Relaxed structures: Al0.1875Ga0.8125Sb/InAs0.875P0.125 on In0.625Ga0.375As(001)

Each layer is strained to the substrate's lattice, and an alloy is one quasirandom cell.

Bulk Al0.1875Ga0.8125Sb, strained in its (001) plane (Al0.1875Ga0.8125Sb), relaxed in r2SCAN+rVV10:
{"group": "Pmm2", "cell": {"a": 8.376, "b": 8.376, "c": 12.593}, "sites": [["Al", "1c", 0.5, 0, 0.0625], ["Al", "1c", 0.5, 0, 0.562], ["Al", "1d", 0.5, 0.5, 0.562], ["Ga", "1a", 0, 0, 0.0629], ["Ga", "1a", 0, 0, 0.5629], ["Ga", "1b", 0, 0.5, 0.0625], ["Ga", "1b", 0, 0.5, 0.5629], ["Ga", "1d", 0.5, 0.5, 0.0621], ["Ga", "4i", 0.2488, 0.2504, 0.3121], ["Ga", "4i", 0.2489, 0.2503, 0.8129], ["Sb", "2e", 0.2489, 0, 0.1881], ["Sb", "2e", 0.2493, 0, 0.6884], ["Sb", "2f", 0.2491, 0.5, 0.6881], ["Sb", "2f", 0.2498, 0.5, 0.1871], ["Sb", "2g", 0, 0.2499, 0.9382], ["Sb", "2g", 0, 0.2503, 0.438], ["Sb", "2h", 0.5, 0.25, 0.4356], ["Sb", "2h", 0.5, 0.2508, 0.9366]]}

Bulk InAs0.875P0.125, strained in its (001) plane (InAs0.875P0.125), relaxed in r2SCAN+rVV10:
{"group": "C2", "cell": {"a": 11.846, "b": 11.846, "c": 12.427, "beta": 90.0}, "sites": [["As", "4c", 0.124, 0.6253, 0.626], ["As", "4c", 0.1247, 0.874, 0.374], ["As", "4c", 0.1248, 0.3759, 0.8763], ["As", "4c", 0.1253, 0.376, 0.374], ["As", "4c", 0.1253, 0.8741, 0.8758], ["As", "4c", 0.126, 0.1253, 0.124], ["As", "4c", 0.126, 0.1247, 0.6261], ["In", "2a", 0, 0.505, 0], ["In", "2a", 0, 0.9998, 0], ["In", "2b", 0, 0.5, 0.5], ["In", "2b", 0, 0.9993, 0.5], ["In", "4c", 0.0002, 0.2505, 0.2492], ["In", "4c", 0.0025, 0.7475, 0.2466], ["In", "4c", 0.247, 0.5022, 0.2459], ["In", "4c", 0.2472, 0.7476, 0.0032], ["In", "4c", 0.2496, 0.7504, 0.5007], ["In", "4c", 0.2499, 0.4999, 0.7501], ["P", "4c", 0.1239, 0.6248, 0.1239]]}

A superlattice of the two layers (4 Al, 21 As, 20 Ga, 24 In, 3 P and 24 Sb atoms), relaxed in r2SCAN:
96
Lattice="8.3764 0 0 0 8.3764 0 0 0 37.5307" pbc="T T T"
Ga 4.203 0 0.805
Al 8.366 0.005 0.762
Ga 4.19 4.188 0.81
Ga 8.374 4.183 0.81
Sb 2.092 0.002 2.356
Sb 6.289 0.002 2.378
Sb 2.097 4.186 2.376
Sb 6.279 4.186 2.38
Ga 2.103 2.089 3.934
Ga 6.274 2.093 3.942
Ga 2.102 6.288 3.931
Ga 6.275 6.283 3.939
Sb 0.002 2.092 5.495
Sb 4.186 2.093 5.52
Sb 0.002 6.284 5.493
Sb 4.186 6.283 5.517
Al 0 0 7.083
Ga 4.187 -0.001 7.094
Al 0.001 4.188 7.08
Ga 4.186 4.189 7.089
Sb 2.099 0 8.671
Sb 6.277 0 8.671
Sb 2.101 4.188 8.666
Sb 6.274 4.188 8.666
Ga 2.103 2.097 10.237
Ga 6.272 2.096 10.239
Ga 2.103 6.279 10.238
Ga 6.272 6.28 10.239
Sb 0.001 2.098 11.793
Sb 4.186 2.092 11.817
Sb 0.001 6.278 11.795
Sb 4.186 6.284 11.817
Al 0.004 0.001 13.38
Ga 4.183 0 13.391
Ga 0 4.188 13.368
Ga 4.188 4.188 13.379
Sb 2.092 4.187 14.941
Sb 6.284 4.188 14.941
Sb 2.098 0.001 14.975
Sb 6.278 0.001 14.955
Ga 2.096 2.109 16.533
Ga 6.28 2.098 16.517
Ga 2.093 6.268 16.529
Ga 6.283 6.279 16.515
Sb 4.196 2.111 18.08
Sb 8.368 2.108 18.074
Sb 4.195 6.265 18.074
Sb 8.369 6.27 18.077
In -0.001 0.002 19.857
In 4.236 4.189 19.906
In 8.328 4.187 19.901
In 4.189 8.375 19.855
As 2.094 0.002 21.418
As 6.283 0.003 21.42
As 2.092 4.186 21.416
P 6.284 4.187 21.427
In 6.284 6.243 22.943
In 2.089 2.096 22.989
In 6.287 2.135 22.951
In 2.092 6.281 22.981
As 4.198 2.099 24.529
As 8.366 2.099 24.548
As 4.198 6.277 24.524
As 8.366 6.277 24.528
In 0 4.199 26.112
In 4.188 4.19 26.096
In 4.194 8.375 26.088
In 8.371 8.366 26.105
As 2.102 4.2 27.666
As 6.274 4.2 27.667
As 2.102 8.364 27.667
As 6.275 8.364 27.667
In 2.096 2.1 29.217
In 6.28 2.094 29.208
In 2.138 6.276 29.259
In 6.24 6.282 29.251
As 4.194 2.103 30.778
As 8.371 2.105 30.775
P 4.195 6.272 30.776
As 8.372 6.272 30.773
In 4.229 4.23 32.314
In 4.19 8.333 32.278
In 8.375 8.375 32.318
In 8.334 4.191 32.357
As 2.106 4.196 33.854
P 6.27 4.198 33.854
As 2.105 8.368 33.861
As 6.271 8.37 33.863
In 2.107 2.098 35.412
In 6.268 2.141 35.368
In 6.279 6.238 35.385
In 2.096 6.278 35.428
As 4.2 2.101 36.988
As 8.363 2.107 36.965
As 4.2 6.276 36.991
As 8.363 6.269 36.987
